Relaxed surfaces of ScCoAl (Pnma)

Miller indices refer to the conventional cell with roughly a = 6.3 Å, b = 3.9 Å, c = 7.3 Å. A slab's termination, or an adsorbate's site, needn't be the most stable one. Unless it was free, the lattice is the bulk crystal's, which may come from another functional.

A (101) slab (8 Al, 8 Co and 8 Sc atoms), relaxed in RPBE:
24
Lattice="3.9838 0 0 0 9.9475 0 0 0 23.4148" pbc="T T F"
Co 0.996 7.692 7.565
Sc 2.988 9.687 7.647
Sc 0.996 5.042 7.907
Al 2.988 2.673 8.294
Co 0.996 1.193 8.721
Al 2.988 7.021 8.775
Co 2.988 4.708 9.663
Al 0.996 8.84 9.683
Al 0.996 3.21 10.219
Sc 2.988 0.926 10.692
Sc 0.996 6.137 10.993
Co 2.988 8.071 11.056
Co 0.996 1.877 12.358
Sc 2.988 3.81 12.422
Sc 0.996 9.021 12.723
Al 2.988 6.738 13.196
Al 2.988 1.108 13.732
Co 0.996 5.239 13.752
Al 0.996 2.926 14.64
Co 2.988 8.754 14.694
Al 0.996 7.274 15.121
Sc 2.988 4.905 15.508
Sc 0.996 0.261 15.768
Co 2.988 2.255 15.85

A (101) slab with N added as an adsorbate (16 Al, 16 Co, 1 N and 16 Sc atoms), relaxed in RPBE with the first 28 atoms held:
49
Lattice="7.9676 0 0 0 9.9475 0 0 0 23.4148" pbc="T T F"
Co 0.996 7.692 6.315
Co 4.98 7.692 6.315
Sc 2.988 9.687 6.397
Sc 6.972 9.687 6.397
Sc 0.996 5.042 6.657
Sc 4.98 5.042 6.657
Al 2.988 2.673 7.044
Al 6.972 2.673 7.044
Co 0.996 1.193 7.471
Co 4.98 1.193 7.471
Al 2.988 7.021 7.525
Al 6.972 7.021 7.525
Co 2.988 4.708 8.413
Co 6.972 4.708 8.413
Al 0.996 8.84 8.433
Al 4.98 8.84 8.433
Al 0.996 3.21 8.969
Al 4.98 3.21 8.969
Sc 2.988 0.926 9.442
Sc 6.972 0.926 9.442
Sc 0.996 6.137 9.743
Sc 4.98 6.137 9.743
Co 2.988 8.071 9.806
Co 6.972 8.071 9.806
Co 0.996 1.877 11.108
Co 4.98 1.877 11.108
Sc 2.988 3.81 11.172
Sc 6.972 3.81 11.172
Sc 1.015 9.017 11.459
Sc 4.96 9.017 11.459
Al 6.972 6.738 11.918
Al 2.988 6.805 11.955
Al 2.988 1.095 12.478
Al 6.972 1.131 12.46
Co 0.985 5.264 12.474
Co 4.991 5.264 12.474
Al 1.031 2.972 13.399
Al 4.945 2.972 13.399
Co 6.972 8.763 13.367
Co 2.988 8.709 13.675
Al 0.979 7.309 13.857
Al 4.997 7.309 13.857
Sc 2.988 5.021 14.227
Sc 6.972 4.959 14.256
N 2.988 0.355 14.549
Sc 0.816 0.307 14.603
Sc 5.16 0.307 14.604
Co 2.988 2.213 14.592
Co 6.972 2.335 14.567

A (101) slab with N added as an adsorbate (16 Al, 16 Co, 1 N and 16 Sc atoms), relaxed in RPBE with the first 28 atoms held:
49
Lattice="7.9676 0 0 0 9.9475 0 0 0 23.4148" pbc="T T F"
Co 0.996 7.692 6.315
Co 4.98 7.692 6.315
Sc 2.988 9.687 6.397
Sc 6.972 9.687 6.397
Sc 0.996 5.042 6.657
Sc 4.98 5.042 6.657
Al 2.988 2.673 7.044
Al 6.972 2.673 7.044
Co 0.996 1.193 7.471
Co 4.98 1.193 7.471
Al 2.988 7.021 7.525
Al 6.972 7.021 7.525
Co 2.988 4.708 8.413
Co 6.972 4.708 8.413
Al 0.996 8.84 8.433
Al 4.98 8.84 8.433
Al 0.996 3.21 8.969
Al 4.98 3.21 8.969
Sc 2.988 0.926 9.442
Sc 6.972 0.926 9.442
Sc 0.996 6.137 9.743
Sc 4.98 6.137 9.743
Co 2.988 8.071 9.806
Co 6.972 8.071 9.806
Co 0.996 1.877 11.108
Co 4.98 1.877 11.108
Sc 2.988 3.81 11.172
Sc 6.972 3.81 11.172
Sc 0.996 9.029 11.479
Sc 4.98 9.039 11.47
Al 2.992 6.73 11.925
Al 6.967 6.73 11.925
Al 3.004 1.116 12.522
Al 6.956 1.116 12.522
Co 0.996 5.249 12.462
Co 4.98 5.239 12.511
Al 0.996 2.977 13.241
Co 3.01 8.739 13.43
Co 6.95 8.739 13.43
Al 4.98 2.927 13.512
Al 0.996 7.23 13.842
Al 4.98 7.265 13.875
Sc 2.999 4.928 14.245
Sc 6.961 4.928 14.245
Sc 4.98 0.26 14.523
Sc 0.996 0.084 14.582
Co 2.767 2.32 14.664
Co 7.193 2.32 14.664
N 0.996 2.144 15.107

A (101) slab with N added as an adsorbate (16 Al, 16 Co, 1 N and 16 Sc atoms), relaxed in RPBE with the first 28 atoms held:
49
Lattice="7.9676 0 0 0 9.9475 0 0 0 23.4148" pbc="T T F"
Co 0.996 7.692 6.315
Co 4.98 7.692 6.315
Sc 2.988 9.687 6.397
Sc 6.972 9.687 6.397
Sc 0.996 5.042 6.657
Sc 4.98 5.042 6.657
Al 2.988 2.673 7.044
Al 6.972 2.673 7.044
Co 0.996 1.193 7.471
Co 4.98 1.193 7.471
Al 2.988 7.021 7.525
Al 6.972 7.021 7.525
Co 2.988 4.708 8.413
Co 6.972 4.708 8.413
Al 0.996 8.84 8.433
Al 4.98 8.84 8.433
Al 0.996 3.21 8.969
Al 4.98 3.21 8.969
Sc 2.988 0.926 9.442
Sc 6.972 0.926 9.442
Sc 0.996 6.137 9.743
Sc 4.98 6.137 9.743
Co 2.988 8.071 9.806
Co 6.972 8.071 9.806
Co 0.996 1.877 11.108
Co 4.98 1.877 11.108
Sc 2.988 3.81 11.172
Sc 6.972 3.81 11.172
Sc 0.996 8.991 11.494
Sc 4.98 9.011 11.457
Al 2.982 6.725 11.959
Al 6.978 6.725 11.959
Al 2.999 1.103 12.455
Al 6.961 1.103 12.455
Co 4.98 5.243 12.464
Co 0.996 5.263 12.494
Al 0.996 2.908 13.344
Al 4.98 2.953 13.407
Co 2.996 8.778 13.428
Co 6.964 8.778 13.428
Al 4.98 7.264 13.852
Al 0.996 7.358 13.973
Sc 2.881 4.928 14.423
Sc 7.079 4.928 14.423
Sc 0.996 0.311 14.516
Sc 4.98 0.251 14.512
Co 2.981 2.207 14.572
Co 6.978 2.207 14.572
N 0.996 5.633 14.686

A (210) slab with N added as an adsorbate (12 Al, 12 Co, 1 N and 12 Sc atoms), relaxed in RPBE with the first 18 atoms held:
37
Lattice="7.6415 0 0 0 10.2001 0 0 0 21.2341" pbc="T T F"
Sc 2.491 2.707 6.476
Sc 1.33 7.807 6.476
Co 1.01 0.319 6.569
Co 2.81 5.419 6.569
Al 0.408 4.985 6.767
Al 3.413 10.085 6.767
Al 7.111 2.208 6.888
Al 4.351 7.308 6.888
Co 4.737 1.781 7.489
Sc 5.155 4.519 7.483
Co 6.726 6.881 7.489
Sc 6.307 9.62 7.483
Co 1.004 3.394 8.524
Co 2.816 8.494 8.524
Sc 1.367 0.69 8.941
Sc 2.454 5.79 8.941
Al 3.383 2.887 9.267
Al 0.437 7.987 9.267
Al 4.26 0.22 9.461
Al 7.222 5.313 9.478
Sc 6.298 2.399 9.767
Sc 5.214 7.513 9.789
Co 4.829 4.795 10.166
Co 6.607 9.94 10.279
Co 2.866 1.282 11.201
Co 1.01 6.47 11.175
Sc 2.518 8.718 11.227
Sc 1.385 3.694 11.495
Al 3.383 5.962 11.833
Al 0.577 0.741 11.856
Al 4.305 3.116 11.894
Al 7.257 8.273 11.962
Co 4.871 7.86 12.183
Sc 5.005 0.269 12.348
Co 6.614 2.426 12.27
Sc 6.398 5.436 12.341
N 7.471 3.825 12.831

A (210) slab with N added as an adsorbate (12 Al, 12 Co, 1 N and 12 Sc atoms), relaxed in RPBE with the first 18 atoms held:
37
Lattice="7.6415 0 0 0 10.2001 0 0 0 21.2341" pbc="T T F"
Sc 2.491 2.707 6.476
Sc 1.33 7.807 6.476
Co 1.01 0.319 6.569
Co 2.81 5.419 6.569
Al 0.408 4.985 6.767
Al 3.413 10.085 6.767
Al 7.111 2.208 6.888
Al 4.351 7.308 6.888
Co 4.737 1.781 7.489
Sc 5.155 4.519 7.483
Co 6.726 6.881 7.489
Sc 6.307 9.62 7.483
Co 1.004 3.394 8.524
Co 2.816 8.494 8.524
Sc 1.367 0.69 8.941
Sc 2.454 5.79 8.941
Al 3.383 2.887 9.267
Al 0.437 7.987 9.267
Al 4.254 0.21 9.5
Al 7.208 5.328 9.5
Sc 5.204 7.498 9.742
Sc 6.282 2.409 9.774
Co 4.835 4.788 10.121
Co 6.579 9.909 10.245
Co 2.888 1.371 11.241
Co 0.971 6.466 11.235
Sc 2.518 8.816 11.24
Sc 1.319 3.708 11.264
Al 0.533 0.892 11.833
Al 4.234 3.26 11.911
Al 3.33 5.981 11.926
Al 7.3 8.348 11.924
Co 6.627 2.753 12.153
Co 4.906 8.142 12.19
Sc 5.138 0.533 12.344
Sc 6.247 5.532 12.38
N 4.686 6.683 13.086

A (210) slab (12 Al, 12 Co and 12 Sc atoms), relaxed in RPBE with the first 18 atoms held:
36
Lattice="7.6415 0 0 0 10.2001 0 0 0 21.2341" pbc="T T F"
Sc 2.491 2.707 6.476
Sc 1.33 7.807 6.476
Co 1.01 0.319 6.569
Co 2.81 5.419 6.569
Al 0.408 4.985 6.767
Al 3.413 10.085 6.767
Al 7.111 2.208 6.888
Al 4.351 7.308 6.888
Co 4.737 1.781 7.489
Sc 5.155 4.519 7.483
Co 6.726 6.881 7.489
Sc 6.307 9.62 7.483
Co 1.004 3.394 8.524
Co 2.816 8.494 8.524
Sc 1.367 0.69 8.941
Sc 2.454 5.79 8.941
Al 3.383 2.887 9.267
Al 0.437 7.987 9.267
Al 4.258 0.225 9.467
Al 7.204 5.325 9.464
Sc 6.275 2.422 9.792
Sc 5.187 7.52 9.791
Co 4.826 4.815 10.211
Co 6.636 9.919 10.211
Co 2.906 1.327 11.244
Sc 1.33 3.689 11.249
Co 0.918 6.426 11.242
Sc 2.493 8.789 11.248
Al 0.531 0.899 11.842
Al 3.293 5.997 11.844
Al 4.23 3.22 11.966
Al 7.234 8.319 11.96
Co 6.633 2.784 12.172
Co 4.833 7.884 12.171
Sc 5.151 0.397 12.26
Sc 6.315 5.495 12.256
